Relaxed surfaces of Al2SnO5 (Cmcm)

Miller indices refer to the conventional cell with roughly a = 3.7 Å, b = 9.7 Å, c = 10.2 Å. A slab's termination, or an adsorbate's site, needn't be the most stable one. Unless it was free, the lattice is the bulk crystal's, which may come from another functional.

A (110) slab (12 Al, 30 O and 6 Sn atoms), relaxed in r2SCAN:
48
Lattice="5.1192 0 0 0 10.0575 0 0 0 23.1888" pbc="T T F"
O 1.295 0.679 7.163
O 1.295 4.35 7.163
Sn 2.233 2.514 7.545
O 2.069 7.543 7.52
Al 2.644 5.576 7.909
Al 2.644 9.51 7.909
O 3.584 1.115 7.962
O 3.584 3.914 7.962
O 4.335 6.094 8.255
O 4.335 8.992 8.255
Al 0.061 0.579 8.623
Al 0.061 4.45 8.623
Sn 0.482 7.543 8.721
O 0.795 2.514 8.976
O 1.522 5.627 9.316
O 1.522 9.46 9.316
O 4.87 0.696 10.535
O 4.87 4.333 10.535
O 0.54 7.543 10.762
Sn 0.846 2.514 11.003
Al 1.317 5.563 11.162
Al 1.317 9.523 11.162
O 2.13 1.106 11.486
O 2.13 3.923 11.486
O 2.941 6.135 11.703
O 2.941 8.952 11.703
Al 3.754 0.534 12.026
Al 3.754 4.494 12.026
Sn 4.225 7.543 12.186
O 4.531 2.514 12.427
O 0.201 5.724 12.654
O 0.201 9.362 12.654
O 3.549 0.598 13.873
O 3.549 4.431 13.873
O 4.276 7.543 14.212
Sn 4.588 2.514 14.467
Al 5.01 5.607 14.566
Al 5.01 9.479 14.566
O 0.736 1.066 14.934
O 0.736 3.963 14.934
O 1.486 6.144 15.227
O 1.486 8.943 15.227
Al 2.427 0.548 15.28
Al 2.427 4.481 15.28
Sn 2.838 7.543 15.644
O 3.002 2.514 15.669
O 3.776 5.708 16.026
O 3.776 9.378 16.026

A (110) slab with F added as an adsorbate (12 Al, 1 F, 30 O and 6 Sn atoms, net moment 1 μB), relaxed in r2SCAN with the first 30 atoms held:
49
Lattice="5.1192 0 0 0 10.0575 0 0 0 23.1888" pbc="T T F"
O 1.295 0.679 5.913
O 1.295 4.35 5.913
Sn 2.233 2.514 6.295
O 2.069 7.543 6.27
O 3.584 1.115 6.712
O 3.584 3.914 6.712
Al 2.644 5.576 6.659
Al 2.644 9.51 6.659
O 4.335 6.094 7.005
O 4.335 8.992 7.005
Al 0.061 0.579 7.373
Al 0.061 4.45 7.373
Sn 0.482 7.543 7.471
O 0.795 2.514 7.726
O 1.522 5.627 8.066
O 1.522 9.46 8.066
O 4.87 0.696 9.285
O 4.87 4.333 9.285
O 0.54 7.543 9.512
Sn 0.846 2.514 9.753
Al 1.317 5.563 9.912
Al 1.317 9.523 9.912
O 2.13 1.106 10.236
O 2.13 3.923 10.236
O 2.941 6.135 10.453
O 2.941 8.952 10.453
Al 3.754 0.534 10.776
Al 3.754 4.494 10.776
Sn 4.225 7.543 10.936
O 4.531 2.514 11.177
O 0.185 5.749 11.414
O 0.233 9.343 11.389
O 3.574 0.6 12.603
O 3.556 4.372 12.591
O 4.276 7.661 13.045
Sn 4.602 2.526 13.201
Al 0.028 9.454 13.249
Al 5.04 5.585 13.327
O 0.766 1.079 13.593
O 0.774 3.945 13.653
O 1.514 6.152 13.902
Al 2.451 0.695 14.001
Al 2.446 4.516 13.996
O 1.672 9.018 13.991
O 3.021 2.47 14.413
Sn 2.832 7.465 14.6
O 3.808 5.619 14.702
O 3.9 9.549 14.733
F 2.564 7.633 16.479

A (110) slab with F added as an adsorbate (12 Al, 1 F, 30 O and 6 Sn atoms, net moment 1 μB), relaxed in r2SCAN with the first 30 atoms held:
49
Lattice="5.1192 0 0 0 10.0575 0 0 0 23.1888" pbc="T T F"
O 1.295 0.679 5.913
O 1.295 4.35 5.913
Sn 2.233 2.514 6.295
O 2.069 7.543 6.27
O 3.584 1.115 6.712
O 3.584 3.914 6.712
Al 2.644 5.576 6.659
Al 2.644 9.51 6.659
O 4.335 6.094 7.005
O 4.335 8.992 7.005
Al 0.061 0.579 7.373
Al 0.061 4.45 7.373
Sn 0.482 7.543 7.471
O 0.795 2.514 7.726
O 1.522 5.627 8.066
O 1.522 9.46 8.066
O 4.87 0.696 9.285
O 4.87 4.333 9.285
O 0.54 7.543 9.512
Sn 0.846 2.514 9.753
Al 1.317 5.563 9.912
Al 1.317 9.523 9.912
O 2.13 1.106 10.236
O 2.13 3.923 10.236
O 2.941 6.135 10.453
O 2.941 8.952 10.453
Al 3.754 0.534 10.776
Al 3.754 4.494 10.776
Sn 4.225 7.543 10.936
O 4.531 2.514 11.177
O 0.228 5.725 11.387
O 0.155 9.395 11.41
O 3.6 4.429 12.607
O 3.492 0.731 12.743
O 4.316 7.503 12.921
Sn 4.666 2.473 13.221
Al 5.082 5.571 13.272
Al 5.049 9.424 13.321
O 0.775 0.986 13.601
O 0.865 3.917 13.58
Al 2.497 4.57 14.029
O 1.531 6.123 13.992
O 1.501 8.819 13.976
Al 2.398 0.326 14.167
Sn 2.92 7.48 14.401
O 3.879 5.723 14.748
O 3.856 9.226 14.738
O 3.463 3.139 14.766
F 2.538 1.336 15.527

A (110) slab (12 Al, 30 O and 6 Sn atoms), relaxed in HSE06+D4 with the first 30 atoms held:
48
Lattice="5.1192 0 0 0 10.0575 0 0 0 23.1888" pbc="T T F"
O 1.295 0.679 5.913
O 1.295 4.35 5.913
Sn 2.233 2.514 6.295
O 2.069 7.543 6.27
O 3.584 1.115 6.712
O 3.584 3.914 6.712
Al 2.644 5.576 6.659
Al 2.644 9.51 6.659
O 4.335 6.094 7.005
O 4.335 8.992 7.005
Al 0.061 0.579 7.373
Al 0.061 4.45 7.373
Sn 0.482 7.543 7.471
O 0.795 2.514 7.726
O 1.522 5.627 8.066
O 1.522 9.46 8.066
O 4.87 0.696 9.285
O 4.87 4.333 9.285
O 0.54 7.543 9.512
Sn 0.846 2.514 9.753
Al 1.317 5.563 9.912
Al 1.317 9.523 9.912
O 2.13 1.106 10.236
O 2.13 3.923 10.236
O 2.941 6.135 10.453
O 2.941 8.952 10.453
Al 3.754 0.534 10.776
Al 3.754 4.494 10.776
Sn 4.225 7.543 10.936
O 4.531 2.514 11.177
O 0.197 5.727 11.393
O 0.197 9.359 11.393
O 3.558 0.597 12.606
O 3.558 4.432 12.606
O 4.279 7.543 12.94
Sn 4.598 2.514 13.202
Al 5.011 5.602 13.291
Al 5.011 9.484 13.291
O 0.739 1.066 13.658
O 0.739 3.963 13.658
O 1.487 6.145 13.936
O 1.487 8.941 13.936
Al 2.426 0.538 13.991
Al 2.426 4.49 13.991
Sn 2.833 7.543 14.339
O 3.01 2.514 14.381
O 3.765 5.722 14.739
O 3.765 9.364 14.739

A (110) slab with F added as an adsorbate (12 Al, 1 F, 30 O and 6 Sn atoms, net moment 1 μB), relaxed in HSE06+D4 with the first 30 atoms held:
49
Lattice="5.1192 0 0 0 10.0575 0 0 0 23.1888" pbc="T T F"
O 1.295 0.679 5.913
O 1.295 4.35 5.913
Sn 2.233 2.514 6.295
O 2.069 7.543 6.27
O 3.584 1.115 6.712
O 3.584 3.914 6.712
Al 2.644 5.576 6.659
Al 2.644 9.51 6.659
O 4.335 6.094 7.005
O 4.335 8.992 7.005
Al 0.061 0.579 7.373
Al 0.061 4.45 7.373
Sn 0.482 7.543 7.471
O 0.795 2.514 7.726
O 1.522 5.627 8.066
O 1.522 9.46 8.066
O 4.87 0.696 9.285
O 4.87 4.333 9.285
O 0.54 7.543 9.512
Sn 0.846 2.514 9.753
Al 1.317 5.563 9.912
Al 1.317 9.523 9.912
O 2.13 1.106 10.236
O 2.13 3.923 10.236
O 2.941 6.135 10.453
O 2.941 8.952 10.453
Al 3.754 0.534 10.776
Al 3.754 4.494 10.776
Sn 4.225 7.543 10.936
O 4.531 2.514 11.177
O 0.177 5.754 11.407
O 0.234 9.336 11.373
O 3.594 0.592 12.589
O 3.567 4.363 12.573
O 4.264 7.696 13.028
Sn 4.61 2.514 13.183
Al 0.037 9.461 13.22
Al 5.041 5.553 13.3
O 0.776 1.08 13.562
O 0.778 3.93 13.628
O 1.509 6.136 13.855
O 1.686 9.021 13.943
Al 2.454 0.696 13.961
Al 2.446 4.507 13.957
O 3.027 2.469 14.372
Sn 2.816 7.454 14.531
O 3.8 5.622 14.654
O 3.908 9.572 14.724
F 2.573 7.641 16.407

A (100) slab (24 Al, 60 O and 12 Sn atoms), relaxed in r2SCAN:
96
Lattice="9.5708 0 0 0 10.0575 0 0 0 23.3723" pbc="T T F"
O 9.186 1.087 6.958
O 9.186 3.942 6.958
O 0.385 6.116 6.958
O 0.385 8.97 6.958
O 6.757 0.679 7.12
O 2.002 2.514 7.11
Sn 7.778 2.514 7.134
O 6.757 4.35 7.12
O 2.814 5.707 7.12
Sn 1.793 7.543 7.134
O 7.569 7.543 7.11
O 2.814 9.379 7.12
Al 1.326 0.582 7.271
Al 1.326 4.447 7.271
Al 8.245 5.611 7.271
Al 8.245 9.476 7.271
Al 6.094 0.561 8.927
O 4.35 1.089 8.894
Sn 2.986 2.514 8.857
O 4.35 3.94 8.894
Al 6.094 4.467 8.927
Al 3.477 5.59 8.927
O 5.221 6.118 8.894
Sn 6.584 7.543 8.857
O 5.221 8.968 8.894
Al 3.477 9.496 8.927
O 1.783 0.637 9.008
O 6.929 2.514 8.97
O 1.783 4.392 9.008
O 7.788 5.666 9.008
O 2.642 7.543 8.97
O 7.788 9.42 9.008
O 2.16 2.514 10.73
O 7.411 7.543 10.73
Al 1.296 0.54 10.801
O 6.584 0.68 10.775
O 9.147 1.104 10.789
Sn 7.774 2.514 10.811
O 9.147 3.925 10.789
O 6.584 4.348 10.775
Al 1.296 4.489 10.801
Al 8.274 5.569 10.801
O 2.987 5.709 10.775
O 0.424 6.133 10.789
Sn 1.796 7.543 10.811
O 0.424 8.953 10.789
O 2.987 9.377 10.775
Al 8.274 9.518 10.801
Al 6.082 0.54 12.571
O 1.798 0.68 12.597
O 4.362 1.104 12.583
Sn 2.989 2.514 12.561
O 6.945 2.514 12.643
O 4.362 3.925 12.583
O 1.798 4.348 12.597
Al 6.082 4.489 12.571
Al 3.489 5.569 12.571
O 7.773 5.709 12.597
O 5.209 6.133 12.583
O 2.625 7.543 12.643
Sn 6.582 7.543 12.561
O 5.209 8.953 12.583
O 7.773 9.377 12.597
Al 3.489 9.518 12.571
Al 1.308 0.561 14.446
O 6.568 0.637 14.364
O 2.143 2.514 14.403
O 6.568 4.392 14.364
Al 1.308 4.467 14.446
Al 8.262 5.59 14.446
O 3.002 5.666 14.364
O 7.427 7.543 14.403
O 3.002 9.42 14.364
Al 8.262 9.496 14.446
O 9.135 1.089 14.479
Sn 7.772 2.514 14.516
O 9.135 3.94 14.479
O 0.435 6.118 14.479
Sn 1.799 7.543 14.516
O 0.435 8.968 14.479
Al 6.111 0.582 16.101
Al 6.111 4.447 16.101
Al 3.46 5.611 16.101
Al 3.46 9.476 16.101
Sn 2.993 2.514 16.238
Sn 6.578 7.543 16.238
O 1.971 0.679 16.252
O 6.787 2.514 16.262
O 1.971 4.35 16.252
O 7.599 5.707 16.252
O 2.783 7.543 16.262
O 7.599 9.379 16.252
O 4.401 1.087 16.414
O 4.401 3.942 16.414
O 5.17 6.116 16.414
O 5.17 8.97 16.414

A (011) slab (12 Al, 30 O and 6 Sn atoms), relaxed in r2SCAN with the first 18 atoms held:
48
Lattice="3.6369 0 0 0 13.8835 0 0 0 25.0593" pbc="T T F"
O 1.818 2.946 10.607
O 1.818 10.249 10.986
Sn 0 3.544 11.235
O 0 5.512 11.255
Al 1.818 0.939 11.375
O 0 1.388 11.655
O 1.818 13.027 11.858
Al 0 7.112 12.106
O 0 9.124 12.491
O 1.818 7.37 12.569
Al 1.818 9.383 12.953
O 0 3.467 13.201
O 1.818 1.223 13.404
Al 0 1.672 13.685
O 1.818 10.983 13.804
Sn 1.818 12.95 13.824
O 0 6.245 14.073
O 0 13.548 14.453
O 0 13.586 7.273
O 1.818 2.383 7.634
Sn 1.818 0.454 7.815
Al 0 11.727 8.16
O 1.818 12.097 8.19
O 0 9.971 8.298
Al 1.818 3.744 8.755
O 1.818 5.635 8.922
O 0 3.976 9.117
Al 0 5.965 9.486
O 1.818 0.238 9.752
O 0 11.959 10.01
O 0 7.637 10.244
Sn 0 9.621 10.222
Al 1.818 12.291 10.249
Al 0 4.203 14.811
Sn 1.818 6.874 14.837
O 1.818 8.857 14.815
O 1.818 4.535 15.05
O 0 2.372 15.307
Al 1.818 10.529 15.573
O 1.818 12.519 15.942
O 0 10.859 16.137
Al 0 12.751 16.304
O 1.818 6.523 16.761
O 0 4.398 16.87
Al 1.818 4.768 16.9
Sn 0 2.157 17.245
O 0 0.228 17.425
O 1.818 2.908 17.787

A (010) slab (24 Al, 60 O and 12 Sn atoms), relaxed in r2SCAN:
96
Lattice="7.2738 0 0 0 10.0575 0 0 0 27.8037" pbc="T T F"
O 3.667 0.729 7.006
O 7.245 1.097 7.015
O 3.608 3.916 7.015
O 0.031 4.285 7.006
Sn 3.655 2.324 8.104
Sn 0.018 2.689 8.104
Al 3.632 5.197 8.156
Al 0.023 5.528 8.213
Al 3.659 9.543 8.213
Al 7.268 9.874 8.156
O 5.347 5.713 8.455
O 1.938 5.756 8.466
O 5.575 9.315 8.466
O 1.71 9.358 8.455
O 0.002 7.267 8.846
O 3.639 7.804 8.846
O 1.83 2.425 9.151
O 5.467 2.588 9.151
O 3.674 0.624 9.681
O 0.037 4.389 9.681
Sn 5.454 7.504 9.682
Sn 1.817 7.567 9.682
O 7.253 0.701 9.758
O 3.616 4.312 9.758
Al 5.484 0.556 10.228
Al 1.799 0.667 10.169
Al 5.436 4.346 10.169
Al 1.847 4.458 10.228
O 5.437 6.052 11.025
O 1.801 9.019 11.025
O 1.851 6.139 11.052
O 5.488 8.932 11.052
O 5.403 1.076 11.934
O 1.881 1.176 11.896
O 5.518 3.837 11.896
O 1.766 3.937 11.934
Al 5.476 5.472 12.731
Al 1.839 9.599 12.731
Al 1.808 5.589 12.789
Al 5.445 9.482 12.789
Sn 1.822 2.541 13.317
Sn 5.459 2.472 13.317
O 3.689 5.643 13.286
O 7.235 5.718 13.288
O 0.052 9.428 13.286
O 3.598 9.353 13.288
O 1.828 7.411 13.596
O 5.465 7.66 13.596
O 0.005 2.382 14.155
O 3.642 2.631 14.155
Sn 3.648 7.501 14.434
Sn 0.011 7.57 14.434
O 5.418 0.614 14.465
O 1.872 0.689 14.463
O 5.509 4.324 14.463
O 1.781 4.4 14.465
Al 3.631 0.443 15.02
Al 0.025 0.56 14.962
Al 3.662 4.453 14.962
Al 7.268 4.57 15.02
O 3.704 6.105 15.817
O 0.067 8.966 15.817
O 7.226 6.205 15.855
O 3.589 8.866 15.855
O 3.67 1.023 16.726
O 7.256 1.11 16.7
O 3.619 3.904 16.7
O 0.033 3.99 16.726
Al 3.623 5.584 17.523
Al 7.26 9.487 17.523
Al 0.034 5.696 17.582
Al 3.671 9.375 17.582
O 1.854 5.73 17.993
O 5.491 9.341 17.993
Sn 0.016 2.538 18.069
Sn 3.653 2.475 18.069
O 5.433 5.653 18.07
O 1.796 9.418 18.07
O 0.003 7.454 18.6
O 3.64 7.617 18.6
O 1.831 2.238 18.905
O 5.468 2.775 18.905
O 3.76 0.684 19.296
O 7.169 0.727 19.285
O 0.123 4.329 19.296
O 3.532 4.287 19.285
Al 1.811 0.499 19.538
Al 5.448 4.514 19.538
Al 5.475 0.169 19.595
Al 1.839 4.845 19.595
Sn 5.452 7.353 19.647
Sn 1.815 7.718 19.647
O 5.44 5.758 20.745
O 1.862 6.126 20.736
O 5.499 8.945 20.736
O 1.803 9.313 20.745
